Relaxed structures from a DFT study of Ge on Si's site next to a vacancy of N in Si3N4 (P63/m); on the N site with 3 Si at 1.73 to 1.74 Å

They can include metastable forms, forms that only their symmetry keeps from distorting, and reference structures, such as a clean host or a free molecule. Many lattices were held, and may come from another functional. Learned potentials proposed many of the starting structures, and made any amorphous part.

A supercell with the defect (1 Ge, 95 N and 71 Si atoms, charge -1), relaxed in r2SCAN:
167
Lattice="0 -13.173 0 11.4082 -6.5865 0 -3.8027 6.5865 11.6245" pbc="T T T"
N 8.618 -15.396 0.718
Si 5.397 -14.693 0.722
Si 10.003 -14.344 0.73
N 5.229 -12.959 0.721
N 1.38 -11.19 0.718
N 8.956 -11.152 0.725
Si -0.209 -10.496 0.727
Si 7.367 -10.406 0.71
N -0.008 -8.779 0.735
N 7.57 -8.671 0.693
N 4.834 -8.639 0.713
Si 1.588 -8.104 0.73
Si 9.2 -8.094 0.716
N 1.403 -6.38 0.735
N 9.057 -6.374 0.734
Si 3.6 -3.911 0.74
N 1.022 -2.173 0.722
N 3.8 -2.186 0.724
Si 2.423 -1.145 0.709
Si 6.226 -7.495 0.785
N 5.157 -4.633 0.763
N 2.393 -13.355 2.15
N 10.393 -17.58 2.182
Si 7.812 -15.855 2.18
N 6.232 -15.139 2.177
N 9.965 -13.377 2.172
Si 5.194 -11.995 2.167
Si 2.225 -11.625 2.17
Si 9.793 -11.644 2.169
N 3.819 -10.941 2.161
N 6.581 -10.949 2.167
Si 4.04 -9.211 2.165
N 10.022 -8.566 2.174
N 2.432 -8.546 2.184
Si 1.376 -5.427 2.185
Si 8.986 -5.424 2.184
Si 5.997 -5.051 2.222
N -0.015 -4.396 2.171
N 2.768 -4.396 2.195
N 7.601 -4.391 2.199
Si 0.202 -2.679 2.166
N 6.186 -6.756 2.349
N 8.626 -15.352 3.629
Si 5.392 -14.684 3.624
Si 10.02 -14.324 3.628
N 5.223 -12.954 3.618
N 1.383 -11.182 3.625
N 8.968 -11.205 3.63
Si -0.208 -10.492 3.634
Si 7.39 -10.488 3.631
N -0.002 -8.773 3.632
Si 1.594 -8.103 3.636
Si 9.197 -8.103 3.63
N 1.403 -6.38 3.636
N 9.029 -6.378 3.636
Si 3.582 -3.897 3.644
N 1.01 -2.177 3.612
N 3.794 -2.18 3.613
Si 2.409 -1.145 3.588
N 4.821 -8.765 3.657
N 7.608 -8.778 3.654
Si 6.221 -7.746 3.713
N 5.172 -4.579 3.677
N 2.374 -0.202 5.019
Si 5.185 -12.018 5.082
Si 2.204 -11.652 5.087
N 3.8 -10.985 5.09
N 6.584 -10.993 5.084
Si 4.008 -9.27 5.098
N 2.429 -8.552 5.091
N -1.418 -6.791 5.081
Si 1.378 -5.433 5.09
Si 8.992 -5.431 5.091
Si -1.599 -5.068 5.079
Si 6.01 -5.066 5.113
N -0.007 -4.397 5.072
N 2.778 -4.412 5.093
N 7.606 -4.394 5.094
Si 0.206 -2.68 5.072
Si 7.817 -2.678 5.08
N -1.379 -1.975 5.081
N 6.238 -1.961 5.073
N -1.014 2.179 5.089
N 6.192 -6.791 5.153
N 8.638 -15.362 6.528
N 5.23 -12.969 6.531
N 1.381 -11.158 6.536
N 8.977 -11.211 6.536
Si -0.208 -10.491 6.547
Si 7.392 -10.503 6.54
N -0.002 -8.774 6.54
Si 1.592 -8.11 6.545
Si 9.196 -8.111 6.539
Si -1.381 -7.74 6.534
N 1.409 -6.385 6.542
N 9.023 -6.384 6.542
Si 3.594 -3.912 6.544
N 1.02 -2.197 6.512
N 3.811 -2.203 6.493
Si 5.4 -1.523 6.53
Si 2.42 -1.169 6.458
N 4.817 -8.775 6.556
N 7.603 -8.787 6.551
Si 6.217 -7.752 6.582
N 5.18 -4.617 6.564
N 2.409 -0.163 7.785
Si 5.178 -12.026 7.991
N 3.801 -10.982 8.008
N 6.586 -11.002 7.992
Si 4.011 -9.277 8.009
N 2.43 -8.561 8
N -1.405 -6.799 7.99
N 6.18 -6.807 8.029
Si 1.383 -5.432 7.995
Si -1.587 -5.07 7.988
Si 6.016 -5.079 8.012
N 0.001 -4.395 7.982
N 2.784 -4.418 7.99
N 7.614 -4.405 7.995
Si 0.221 -2.668 7.99
Si 7.834 -2.689 7.983
N -1.38 -1.978 7.986
N 6.266 -1.97 7.968
Si -2.405 1.15 7.999
Si 2.204 1.506 7.997
N -1.003 2.17 8.004
Si 7.399 -10.499 9.441
N 0.018 -8.812 9.447
Si -1.362 -7.761 9.438
N -2.422 -4.613 9.439
Si 3.598 -3.895 9.432
N 0.996 -2.173 9.431
N 3.882 -2.225 9.381
Si -2.208 -1.525 9.447
Si 5.432 -1.539 9.427
N 5.251 0.188 9.439
N -2.772 4.399 9.44
N 4.815 -8.808 9.473
N 7.601 -8.782 9.456
Si 1.599 -8.113 9.456
Si 6.202 -7.759 9.477
N 1.414 -6.383 9.452
N 5.175 -4.636 9.454
Ge 2.48 -0.957 9.466
N -2.387 0.202 9.451
N 1.371 1.819 9.515
Si -0.166 2.622 9.475
Si 5.214 -12.037 10.894
N 3.782 -11.093 10.915
N 6.597 -10.999 10.895
Si 3.979 -9.361 10.907
N 2.431 -8.577 10.903
N -1.399 -6.786 10.879
N 6.172 -6.793 10.918
Si 1.39 -5.412 10.897
Si -1.576 -5.053 10.891
Si 5.998 -5.062 10.909
N 0.012 -4.367 10.912
N 2.778 -4.373 10.891
N 7.6 -4.398 10.902
Si 7.827 -2.682 10.894
Si 0.234 -2.633 10.891
N -1.382 -1.97 10.905
N 6.253 -1.967 10.898
Si -2.422 1.154 10.905
N -1.026 2.176 10.917
Si 2.242 1.169 11.019
